Relaxed surfaces of NaTaW3S8 (P63/mmc)

Miller indices refer to the conventional cell with roughly a = 6.5 Å, c = 14.7 Å. A slab's termination, or an adsorbate's site, needn't be the most stable one. Unless it was free, the lattice is the bulk crystal's, which may come from another functional.

A (20-23) slab (10 Na, 80 S, 10 Ta and 30 W atoms), relaxed in r2SCAN with the first 52 atoms held:
130
Lattice="6.4487 0 0 3.2243 34.2057 0 0 0 27.0906" pbc="T T F"
Na 6.449 1.029 11.357
S 1.584 15.337 11.903
S 4.865 15.337 11.903
S 3.224 32.416 11.946
S 6.449 32.425 11.913
Ta 3.224 13.514 11.965
W 6.449 13.506 11.98
W 4.851 30.621 11.958
W 8.047 30.621 11.958
S 3.224 6.543 12.319
S 6.449 6.566 12.295
S 4.808 23.645 12.337
S 8.089 23.645 12.337
Na 6.449 26 12.574
S 6.449 11.251 12.829
S 4.808 28.354 12.81
S 8.089 28.354 12.81
S 3.224 11.227 12.853
S 1.64 2.456 13.244
S 4.808 2.456 13.244
W 3.224 4.287 13.168
Ta 6.449 4.279 13.182
S 3.224 19.583 13.202
S 6.449 19.574 13.234
W 4.851 21.378 13.19
W 8.047 21.378 13.19
Na 3.224 16.764 13.791
S 6.449 13.954 14.348
S 4.808 31.072 14.338
S 8.089 31.072 14.338
W 1.598 12.151 14.392
W 4.851 12.151 14.392
S 3.224 13.946 14.38
W 3.224 29.241 14.414
Ta 6.449 29.249 14.4
S 3.224 22.301 14.729
S 1.64 5.174 14.772
S 4.808 5.174 14.772
S 6.449 22.278 14.753
Na 6.449 7.529 15.008
S 1.64 9.884 15.245
S 4.808 9.884 15.245
S 3.224 26.986 15.263
S 6.449 26.963 15.287
S 3.224 1.112 15.636
W 1.598 2.907 15.624
W 4.851 2.907 15.624
Ta 3.224 20.014 15.617
W 6.449 20.022 15.603
S 6.449 1.104 15.669
S 4.865 18.191 15.679
S 8.033 18.191 15.679
S 6.471 7.936 6.482
S 3.224 25.166 6.832
Na 3.225 29.099 7.66
S 4.881 31.231 7.91
S 8.017 31.231 7.909
S 3.224 14.029 7.977
S 6.449 14.095 7.958
S 6.449 22.495 8.216
S 1.576 5.104 8.334
S 4.87 5.11 8.331
W 6.454 6.927 8.377
S 3.224 22.226 8.402
W 4.625 24.124 8.423
W 8.273 24.124 8.423
Ta 3.219 6.842 8.468
Na 6.449 19.334 9.087
S 3.224 16.707 9.447
W 1.623 14.928 9.502
W 4.826 14.928 9.502
S 6.449 16.711 9.455
W 6.449 32.048 9.542
Ta 3.224 32.08 9.499
S 4.878 33.869 9.485
S 8.02 33.869 9.484
S 6.449 25.112 9.721
S 1.588 7.959 9.86
S 4.859 7.959 9.853
S 3.224 25.067 10.067
Na 3.226 10.412 10.157
S 1.577 12.65 10.366
S 4.872 12.651 10.366
S 3.224 29.758 10.392
S 6.449 29.772 10.366
W 1.626 5.649 10.738
W 4.822 5.65 10.738
Ta 6.449 22.791 10.723
S 3.225 3.836 10.805
S 6.448 3.857 10.775
S 4.836 20.95 10.808
S 8.061 20.951 10.808
W 3.224 22.758 10.753
Na 6.585 32.488 16.189
Ta 6.449 10.761 16.84
S 1.649 12.595 16.785
S 4.8 12.595 16.785
S 6.471 29.639 16.812
S 3.208 29.725 16.767
W 3.224 10.759 16.854
W 4.743 27.876 16.878
W 8.147 27.872 16.869
S 3.22 3.83 17.192
S 6.462 3.818 17.185
S 4.85 20.9 17.222
S 8.043 20.892 17.224
Na 3.135 23.253 17.301
S 3.224 8.358 17.559
S 4.895 25.47 17.639
S 8.104 25.553 17.892
Ta 3.351 1.574 18.039
W 6.396 1.586 17.994
W 4.88 18.633 18.025
W 8.016 18.628 18.027
S 8.128 33.921 18.026
S 6.447 16.837 18.089
Na 6.449 14.157 18.395
W 1.38 9.382 18.803
W 5.069 9.381 18.803
W 6.314 26.751 18.999
Ta 3.497 26.719 19.086
S 3.225 17.513 19.198
S 6.449 11.209 19.315
S 4.9 28.599 19.302
S 1.582 0.737 19.367
S 6.449 7.602 19.417
S 3.225 10.846 19.363
S 8.101 28.345 19.36
S 4.924 2.496 19.582
S 6.448 19.484 19.574

A (11-23) slab (8 Na, 64 S, 8 Ta and 24 W atoms), relaxed in r2SCAN with the first 39 atoms held:
104
Lattice="11.1694 0 0 5.5847 17.7736 0 0 0 25.7671" pbc="T T F"
W 8.369 6.742 11.039
W 2.784 6.757 11.015
W 5.568 15.636 11.027
Ta 11.169 15.636 11.027
S 1.894 4.564 11.531
S 7.446 4.572 11.536
S 6.532 13.467 11.507
S 12.116 13.436 11.555
Na 5.585 10.754 11.703
S 4.638 8.042 11.899
S 10.222 8.073 11.852
S 9.275 16.944 11.875
S 14.893 16.937 11.871
W 5.601 5.872 12.38
Ta 11.169 5.872 12.38
W 8.385 14.751 12.391
W 13.97 14.767 12.368
S 4.638 3.702 12.86
S 10.222 3.672 12.907
S 9.308 12.581 12.888
S 14.86 12.574 12.884
Na 5.585 0.99 13.056
S 7.446 7.173 13.223
S 13.063 7.18 13.228
S 6.532 16.082 13.204
S 12.116 16.052 13.252
W 2.784 4.987 13.744
W 8.369 5.003 13.72
Ta 5.585 13.882 13.732
W 11.153 13.882 13.732
S 1.862 2.817 14.241
S 7.479 2.81 14.236
S 12.116 11.712 14.212
S 6.532 11.681 14.26
Na 11.169 9 14.408
S 4.638 6.318 14.557
S 10.222 6.288 14.604
S 9.308 15.183 14.576
S 14.86 15.19 14.58
S 7.609 9.051 6.681
S 13.213 9.469 6.681
S 6.255 0.873 6.806
S 1 1.1 7.011
S 4.566 7.097 7.434
S 9.33 16.201 7.536
W 2.949 8.44 8.322
W 11.111 17.427 8.413
W 8.528 8.455 8.516
Ta 5.65 17.524 8.47
S 9.092 0.586 8.571
S 10.467 9.6 8.677
S 6.49 15.297 8.74
S 12.186 15.272 8.722
S 7.547 6.323 8.783
S 12.897 6.363 8.791
Na 11.247 12.433 9.021
Na 1.658 2.991 9.063
S 4.611 9.845 9.154
S 3.774 0.965 9.313
Na 6.144 2.89 9.298
Ta 5.541 7.618 9.638
W 11.072 7.613 9.743
W 8.44 16.537 9.679
W 13.968 16.494 9.77
S 10.191 5.423 10.143
S 4.642 5.424 10.189
S 9.283 14.323 10.18
S 14.901 14.335 10.168
S 13.007 8.926 10.43
S 6.574 0.109 10.525
S 7.463 8.988 10.489
S 0.968 0.141 10.586
W 8.383 13.04 15.049
W 11.189 4.102 15.103
Ta 5.584 4.155 15.054
W 13.965 13.005 15.068
Na 5.942 8.744 15.465
S 4.635 1.835 15.634
S 10.23 1.831 15.572
S 9.199 10.758 15.605
S 3.831 10.788 15.747
S 1.852 5.433 15.955
S 7.464 5.479 15.961
S 12.129 14.323 15.951
S 6.557 14.386 15.979
W 2.805 3.322 16.349
W 8.102 3.257 16.426
Ta 11.259 12.12 16.402
W 5.83 12.209 16.427
Na 14.849 17.082 17.001
S 14.873 13.497 17.305
W 5.942 2.616 17.418
S 4.697 4.57 17.373
S 11.943 10.09 17.353
W 7.97 11.488 17.429
S 9.288 13.407 17.392
S 10.163 4.402 17.472
Ta 11.291 2.32 17.646
W 13.8 11.44 17.71
S 7.79 1.882 18.443
S 2.313 2.583 18.456
S 6.104 10.835 18.464
S 10.755 0.595 18.935
S 14.022 11.227 19.824

A (11-23) slab (8 Na, 64 S, 8 Ta and 24 W atoms), relaxed in r2SCAN with the first 39 atoms held:
104
Lattice="11.1694 0 0 5.5847 17.7736 0 0 0 25.7671" pbc="T T F"
W 8.369 6.742 11.039
W 2.784 6.757 11.015
W 5.568 15.636 11.027
Ta 11.169 15.636 11.027
S 1.894 4.564 11.531
S 7.446 4.572 11.536
S 6.532 13.467 11.507
S 12.116 13.436 11.555
Na 5.585 10.754 11.703
S 4.638 8.042 11.899
S 10.222 8.073 11.852
S 9.275 16.944 11.875
S 14.893 16.937 11.871
W 5.601 5.872 12.38
Ta 11.169 5.872 12.38
W 8.385 14.751 12.391
W 13.97 14.767 12.368
S 4.638 3.702 12.86
S 10.222 3.672 12.907
S 9.308 12.581 12.888
S 14.86 12.574 12.884
Na 5.585 0.99 13.056
S 7.446 7.173 13.223
S 13.063 7.18 13.228
S 6.532 16.082 13.204
S 12.116 16.052 13.252
W 2.784 4.987 13.744
W 8.369 5.003 13.72
Ta 5.585 13.882 13.732
W 11.153 13.882 13.732
S 1.862 2.817 14.241
S 7.479 2.81 14.236
S 12.116 11.712 14.212
S 6.532 11.681 14.26
Na 11.169 9 14.408
S 4.638 6.318 14.557
S 10.222 6.288 14.604
S 9.308 15.183 14.576
S 14.86 15.19 14.58
S 7.533 9.095 6.741
S 13.209 9.483 6.689
S 6.237 0.878 6.806
S 1.032 1.101 7.003
S 4.563 7.112 7.435
S 9.307 16.214 7.531
W 2.94 8.447 8.329
W 11.077 17.433 8.406
S 9.095 0.521 8.493
W 8.52 8.464 8.528
Ta 5.681 17.524 8.462
S 10.472 9.588 8.654
S 6.488 15.286 8.743
S 12.182 15.285 8.723
S 7.545 6.328 8.783
S 12.901 6.361 8.792
Na 1.668 3.001 9.044
Na 11.245 12.445 9.012
S 4.606 9.848 9.158
S 3.758 0.969 9.314
Na 6.097 2.876 9.304
Ta 5.542 7.62 9.637
W 11.08 7.613 9.744
W 8.422 16.531 9.689
W 13.982 16.489 9.77
S 10.193 5.425 10.142
S 4.643 5.425 10.187
S 9.283 14.321 10.18
S 14.903 14.33 10.166
S 13.007 8.929 10.44
S 6.577 0.107 10.513
S 7.462 8.99 10.5
S 0.96 0.141 10.594
W 8.384 13.04 15.049
W 11.188 4.102 15.105
Ta 5.583 4.156 15.055
W 13.965 13.005 15.069
Na 5.936 8.761 15.436
S 4.636 1.836 15.64
S 10.224 1.831 15.574
S 9.199 10.758 15.605
S 3.831 10.791 15.75
S 1.851 5.435 15.955
S 7.464 5.48 15.961
S 12.129 14.323 15.95
S 6.558 14.387 15.978
W 2.803 3.324 16.347
W 8.102 3.259 16.428
Ta 11.259 12.121 16.403
W 5.831 12.21 16.428
Na 14.962 16.964 16.998
S 14.874 13.501 17.305
W 5.942 2.622 17.422
S 4.692 4.575 17.373
S 11.944 10.091 17.355
W 7.97 11.489 17.43
S 9.288 13.408 17.393
S 10.161 4.408 17.474
Ta 11.276 2.32 17.647
W 13.798 11.444 17.712
S 2.305 2.57 18.446
S 7.788 1.902 18.453
S 6.105 10.84 18.468
S 10.742 0.594 18.938
S 14.018 11.24 19.826

A (11-21) slab (8 Na, 64 S, 8 Ta and 24 W atoms), relaxed in r2SCAN with the first 39 atoms held:
104
Lattice="11.1694 0 0 5.5847 15.2555 0 0 0 27.5609" pbc="T T F"
Na 11.169 13.211 11.746
S 3.691 0.075 12.205
S 9.308 0.084 12.206
S 4.638 7.709 12.177
S 10.222 7.697 12.232
Ta 5.585 1.599 12.534
W 11.153 1.599 12.534
W 8.369 9.23 12.52
W 13.953 9.224 12.548
S 4.638 10.756 12.836
S 3.691 3.123 12.864
S 9.308 3.115 12.862
S 10.222 10.745 12.891
Na 5.585 5.243 13.322
S 7.479 7.362 13.78
S 13.031 7.371 13.782
S 6.532 14.996 13.753
S 12.116 14.984 13.808
W 2.801 1.255 14.124
W 8.385 1.261 14.096
Ta 5.585 8.886 14.11
W 11.186 8.886 14.11
S 12.116 2.788 14.412
S 7.479 10.41 14.439
S 13.031 10.402 14.438
S 6.532 2.776 14.467
Na 5.585 12.53 14.898
S 10.222 7.027 15.329
S 4.638 7.016 15.384
S 14.86 14.649 15.356
S 9.308 14.658 15.358
W 5.568 0.918 15.686
Ta 11.169 0.918 15.686
W 8.369 8.542 15.7
W 13.953 8.548 15.672
S 3.723 2.433 16.013
S 9.275 2.441 16.015
S 4.638 10.063 16.043
S 10.222 10.075 15.988
S 5.979 2.764 6.998
S 14.095 10.304 7.108
S 0.928 0.938 7.379
S 7.246 8.674 7.479
Ta 5.42 10.081 7.958
S 7.259 11.668 8.024
S 12.094 4.287 8.063
W 11.878 10.137 8.107
W 2.373 2.509 8.246
W 7.859 2.523 8.163
S 10.351 8.454 8.811
Na 5.84 13.822 8.81
S 9.134 0.733 8.932
S 3.898 0.757 8.988
Ta 11.08 2.311 9.203
S 4.519 8.245 9.172
W 8.343 9.886 9.303
S 10.352 11.416 9.42
W 5.824 2.252 9.462
W 13.817 9.843 9.537
S 3.898 3.815 9.628
S 9.124 3.853 9.59
S 4.538 11.435 9.766
Na 11.09 5.94 10.111
S 6.568 0.356 10.624
S 0.94 0.504 10.622
S 7.48 8.058 10.6
S 13.01 7.962 10.69
W 2.888 1.951 10.919
Ta 11.165 9.564 10.94
W 8.376 1.93 10.987
W 5.602 9.555 10.952
S 12.099 3.405 11.231
S 7.483 11.069 11.213
S 6.565 3.514 11.297
S 13.022 11.123 11.343
Na 11.069 4.572 16.608
S 7.385 6.657 16.849
S 6.586 14.248 16.873
S 12.122 14.305 16.944
S 13.075 6.722 17.06
W 2.764 0.55 17.232
W 8.402 0.554 17.3
W 5.654 8.236 17.266
Ta 11.121 8.212 17.314
S 7.391 9.84 17.488
S 1.009 2.137 17.593
S 13.032 9.735 17.626
S 6.503 1.978 17.696
Na 4.457 3.863 18.329
S 14.981 13.91 18.431
W 11.021 0.263 18.532
W 8.433 7.983 18.514
S 9.182 13.793 18.476
S 10.045 6.326 18.576
S 4.784 6.447 18.692
W 3.054 7.996 18.848
Ta 5.317 0.053 18.874
Na 11.404 12.007 18.912
S 9.387 1.745 19.153
S 4.761 9.445 19.222
S 10.046 9.464 19.222
S 3.557 1.578 19.369
S 12.995 7.713 20.568
S 12.049 14.489 20.566
